Relaxed surfaces of ZrZnGa2 (P4/mmm)

Miller indices refer to the conventional cell with roughly a = 4.1 Å, c = 4.0 Å. A slab's termination, or an adsorbate's site, needn't be the most stable one. Unless it was free, the lattice is the bulk crystal's, which may come from another functional.

A (111) slab (8 Ga, 4 Zn and 4 Zr atoms), relaxed in RPBE:
16
Lattice="5.7977 0 0 2.8337 5.0581 0 0 0 22.1257" pbc="T T F"
Ga 2.902 0.033 7.256
Ga 1.447 2.515 7.256
Zn 4.287 2.512 7.296
Zr 8.628 5.056 7.612
Zn 1.52 0.891 9.82
Ga 4.353 0.87 9.845
Ga 2.887 3.373 9.845
Zr 5.781 3.387 9.906
Zr 2.981 1.747 12.22
Ga 5.875 1.762 12.28
Zn 7.242 4.244 12.306
Ga 4.409 4.265 12.28
Zr 0.134 0.079 14.513
Zn 4.474 2.622 14.83
Ga 3.026 0.043 14.87
Ga 1.517 2.619 14.87

A (111) slab with H added as an adsorbate (8 Ga, 1 H, 4 Zn and 4 Zr atoms), relaxed in RPBE with the first 8 atoms held:
17
Lattice="5.7977 0 0 2.8337 5.0581 0 0 0 22.1257" pbc="T T F"
Ga 2.902 0.033 6.006
Ga 1.447 2.515 6.006
Zn 4.287 2.512 6.046
Zr 8.628 5.056 6.362
Zn 1.52 0.891 8.57
Ga 4.353 0.87 8.595
Ga 2.887 3.373 8.595
Zr 5.781 3.387 8.656
Zr 2.973 1.726 10.988
Ga 5.867 1.786 11.012
Zn 7.252 4.245 11.039
Ga 4.377 4.279 10.996
Zr 0.145 0.137 13.269
Ga 3.037 0.02 13.569
Ga 1.716 2.667 13.616
Zn 4.404 2.684 13.578
H 5.9 1.902 14.335
